Relaxed crystal structures

BaMnO2 (I-42d), relaxed in r2SCAN:
{"group": "I-42d", "cell": {"a": 5.954, "c": 7.439}, "sites": [["Mn", "4a", 0, 0, 0], ["Ba", "4b", 0, 0, 0.5], ["O", "8d", 0.1721, 0.25, 0.125]]}

Ba2MnTaO6 (P42/mmc), relaxed in r2SCAN:
{"group": "P4_2/mmc", "cell": {"a": 8.12, "c": 8.106}, "sites": [["Ba", "8n", 0.2391, 0.2391, 0.25], ["Mn", "2a", 0, 0, 0], ["Mn", "2d", 0.5, 0, 0], ["Ta", "2c", 0, 0.5, 0], ["Ta", "2b", 0.5, 0.5, 0], ["O", "4j", 0.2564, 0, 0], ["O", "4l", 0.2556, 0, 0.5], ["O", "4m", 0.2508, 0.5, 0], ["O", "4k", 0.261, 0.5, 0.5], ["O", "2e", 0, 0, 0.25], ["O", "2f", 0.5, 0.5, 0.25], ["O", "4i", 0, 0.5, 0.2416]]}

Ba4Mn2Ta2O11F (P42/mmc), relaxed in r2SCAN:
{"group": "P4_2/mmc", "cell": {"a": 8.146, "c": 8.289}, "sites": [["Ba", "8n", 0.2431, 0.2431, 0.25], ["Mn", "2a", 0, 0, 0], ["Mn", "2d", 0.5, 0, 0], ["Ta", "2c", 0, 0.5, 0], ["Ta", "2b", 0.5, 0.5, 0], ["O", "4j", 0.2357, 0, 0], ["O", "4l", 0.2561, 0, 0.5], ["O", "4m", 0.2523, 0.5, 0], ["O", "4k", 0.2632, 0.5, 0.5], ["F", "2e", 0, 0, 0.25], ["O", "2f", 0.5, 0.5, 0.25], ["O", "4i", 0, 0.5, 0.2356]]}

Ba4Mn2Ti2O11 (P42/mmc), relaxed in r2SCAN:
{"group": "P4_2/mmc", "cell": {"a": 8.02, "c": 7.872}, "sites": [["Ba", "8n", 0.2529, 0.2529, 0.25], ["Mn", "2a", 0, 0, 0], ["Mn", "2d", 0.5, 0, 0], ["Ti", "2c", 0, 0.5, 0], ["Ti", "2b", 0.5, 0.5, 0], ["O", "4j", 0.2299, 0, 0], ["O", "4l", 0.2439, 0, 0.5], ["O", "4m", 0.2495, 0.5, 0], ["O", "4k", 0.2516, 0.5, 0.5], ["O", "2f", 0.5, 0.5, 0.25], ["O", "4i", 0, 0.5, 0.2497]]}

Ba4Mn2Hf2O11 (P42/mmc), relaxed in r2SCAN:
{"group": "P4_2/mmc", "cell": {"a": 8.216, "c": 8.098}, "sites": [["Ba", "8n", 0.2497, 0.2497, 0.25], ["Mn", "2a", 0, 0, 0], ["Mn", "2d", 0.5, 0, 0], ["Hf", "2c", 0, 0.5, 0], ["Hf", "2b", 0.5, 0.5, 0], ["O", "4j", 0.2246, 0, 0], ["O", "4l", 0.2386, 0, 0.5], ["O", "4m", 0.2492, 0.5, 0], ["O", "4k", 0.2422, 0.5, 0.5], ["O", "2f", 0.5, 0.5, 0.25], ["O", "4i", 0, 0.5, 0.2572]]}

Ba4Mn2TiSnO11 (P42/mmc), relaxed in r2SCAN:
{"group": "P4_2/mmc", "cell": {"a": 8.101, "c": 7.951}, "sites": [["Ba", "8n", 0.2539, 0.2539, 0.25], ["Mn", "2a", 0, 0, 0], ["Mn", "2d", 0.5, 0, 0], ["Sn", "2c", 0, 0.5, 0], ["Ti", "2b", 0.5, 0.5, 0], ["O", "4j", 0.2287, 0, 0], ["O", "4l", 0.2393, 0, 0.5], ["O", "4m", 0.2542, 0.5, 0], ["O", "4k", 0.2548, 0.5, 0.5], ["O", "2f", 0.5, 0.5, 0.25], ["O", "4i", 0, 0.5, 0.2585]]}

Ba4Mn2TaSbO11F (I41md), relaxed in r2SCAN:
{"group": "I4_1md", "cell": {"a": 8.119, "c": 16.684}, "sites": [["Ba", "16c", 0.2415, 0.2403, 0.132], ["Mn", "4a", 0, 0, -0.002], ["Mn", "4a", 0, 0, 0.2667], ["Sb", "4a", 0, 0, 0.5089], ["Ta", "4a", 0, 0, 0.7561], ["F", "4a", 0, 0, 0.1344], ["O", "4a", 0, 0, 0.3908], ["O", "4a", 0, 0, 0.6305], ["O", "4a", 0, 0, 0.8703], ["O", "8b", 0, 0.2569, 0.0019], ["O", "8b", 0, 0.2626, 0.2557], ["O", "8b", 0, 0.2397, 0.5105], ["O", "8b", 0, 0.2478, 0.7562]]}

Ba4Mn2TiSbO11 (I41md), relaxed in r2SCAN:
{"group": "I4_1md", "cell": {"a": 8.029, "c": 16.532}, "sites": [["Ba", "16c", 0.2471, 0.2509, 0.131], ["Mn", "4a", 0, 0, -0.0044], ["Mn", "4a", 0, 0, 0.2668], ["Sb", "4a", 0, 0, 0.5062], ["Ti", "4a", 0, 0, 0.7594], ["O", "4a", 0, 0, 0.3877], ["O", "4a", 0, 0, 0.6269], ["O", "4a", 0, 0, 0.8698], ["O", "8b", 0, 0.2512, 0.0049], ["O", "8b", 0, 0.2608, 0.2552], ["O", "8b", 0, 0.246, 0.5038], ["O", "8b", 0, 0.248, 0.7544]]}

Ba8Mn4Ta2Sb2O23 (I-4m2), relaxed in r2SCAN:
{"group": "I-4m2", "cell": {"a": 8.135, "c": 16.446}, "sites": [["Ba", "8g", 0.2375, 0.2375, 0], ["Ba", "8h", 0.2547, 0.7547, 0.25], ["Mn", "4e", 0, 0, 0.1265], ["Mn", "4f", 0, 0.5, 0.6154], ["Sb", "4e", 0, 0, 0.3755], ["Ta", "4f", 0, 0.5, 0.1252], ["O", "2a", 0, 0, 0], ["O", "2b", 0, 0, 0.5], ["O", "2c", 0, 0.5, 0.25], ["O", "4e", 0, 0, 0.2562], ["O", "4f", 0, 0.5, 0.0082], ["O", "8i", 0.2511, 0, 0.1291], ["O", "8i", 0.26, 0, 0.8706], ["O", "8i", 0.2515, 0, 0.6248], ["O", "8i", 0.242, 0, 0.3764]]}

Ba4Mn2ScSbO10F (I41md), relaxed in r2SCAN:
{"group": "I4_1md", "cell": {"a": 8.117, "c": 16.56}, "sites": [["Ba", "16c", 0.2473, 0.2474, 0.12], ["Mn", "4a", 0, 0, -0.0052], ["Mn", "4a", 0, 0, 0.2555], ["Sb", "4a", 0, 0, 0.4951], ["Sc", "4a", 0, 0, 0.7389], ["O", "4a", 0, 0, 0.3764], ["O", "4a", 0, 0, 0.6162], ["F", "4a", 0, 0, 0.8665], ["O", "8b", 0, 0.2391, 0.0009], ["O", "8b", 0, 0.2612, 0.2467], ["O", "8b", 0, 0.2456, 0.4931], ["O", "8b", 0, 0.255, 0.7476]]}

Ba2Sr2Mn2TaSbO11F (I41), relaxed in r2SCAN:
{"group": "I4_1", "cell": {"a": 8.044, "c": 16.474}, "sites": [["Ba", "8b", 0.2409, 0.2397, 0.132], ["Sr", "8b", 0.76, 0.2375, 0.1326], ["Mn", "4a", 0, 0, -0.0018], ["Mn", "4a", 0, 0, 0.2664], ["Sb", "4a", 0, 0, 0.5089], ["Ta", "4a", 0, 0, 0.7564], ["F", "4a", 0, 0, 0.1336], ["O", "4a", 0, 0, 0.3901], ["O", "4a", 0, 0, 0.6309], ["O", "4a", 0, 0, 0.8719], ["O", "8b", -0.0148, 0.256, 0.003], ["O", "8b", 0.0048, 0.2604, 0.2555], ["O", "8b", -0.0204, 0.2404, 0.5099], ["O", "8b", 0.0142, 0.2484, 0.7566]]}

Ba4Mn2TaSbO11F (I4mm), relaxed in r2SCAN:
{"group": "I4mm", "cell": {"a": 5.707, "c": 16.788}, "sites": [["Ba", "4b", 0, 0.5, 0.134], ["Ba", "4b", 0, 0.5, 0.3862], ["Mn", "2a", 0, 0, 0.0044], ["Mn", "2a", 0, 0, 0.2656], ["Sb", "2a", 0, 0, 0.5102], ["Ta", "2a", 0, 0, 0.7607], ["F", "2a", 0, 0, 0.1352], ["O", "2a", 0, 0, 0.3917], ["O", "2a", 0, 0, 0.6352], ["O", "2a", 0, 0, 0.8756], ["O", "8c", 0.2539, 0.2539, 0.0124], ["O", "8c", 0.2525, 0.2525, 0.2581]]}

Ba4Mn2TaSbO11F (Cmc21), relaxed in r2SCAN:
{"group": "Cmc2_1", "cell": {"a": 5.765, "b": 10.279, "c": 19.315}, "sites": [["Ba", "4a", 0, -0.0106, 0], ["Ba", "4a", 0, 0.3351, 0.1251], ["Ba", "4a", 0, 0.6805, 0.2569], ["Ba", "4a", 0, 0.3453, 0.3803], ["Mn", "4a", 0, 0.6772, 0.0642], ["Mn", "4a", 0, 0.6915, 0.4438], ["Ta", "4a", 0, 0.011, 0.1776], ["Sb", "4a", 0, 0.017, 0.3252], ["F", "4a", 0, 0.4894, 0.0052], ["O", "8b", 0.2429, 0.7438, 0.0067], ["O", "4a", 0, 0.8469, 0.1334], ["O", "8b", 0.2495, 0.5882, 0.1278], ["O", "4a", 0, 0.1628, 0.2523], ["O", "8b", 0.2264, 0.9421, 0.2549], ["O", "4a", 0, 0.8561, 0.3793], ["O", "8b", 0.2519, 0.5977, 0.3791]]}

Ba4Mn2TaSbO11F (Cm), relaxed in r2SCAN:
{"group": "Cm", "cell": {"a": 10.146, "b": 5.717, "c": 10.18, "beta": 111.36}, "sites": [["Ba", "2a", 0.992, 0, 0.992], ["Ba", "2a", 0.7357, 0, 0.2334], ["Ba", "2a", 0.4901, 0, 0.5036], ["Ba", "2a", 0.2453, 0, 0.7623], ["Mn", "2a", 0.3545, 0, 0.1256], ["Mn", "2a", 0.6306, 0, 0.8709], ["Ta", "2a", 0.1083, 0, 0.3664], ["Sb", "2a", 0.8669, 0, 0.6235], ["F", "2a", 0.4962, 0, 0.9988], ["O", "2a", 0.2282, 0, 0.2604], ["O", "2a", 0.9838, 0, 0.4954], ["O", "2a", 0.7491, 0, 0.7403], ["O", "4b", 0.2454, 0.2427, 1.0033], ["O", "4b", 0.4893, 0.253, 0.2552], ["O", "4b", 0.2371, 0.2509, 0.4985], ["O", "4b", 0.9895, 0.2463, 0.7408]]}
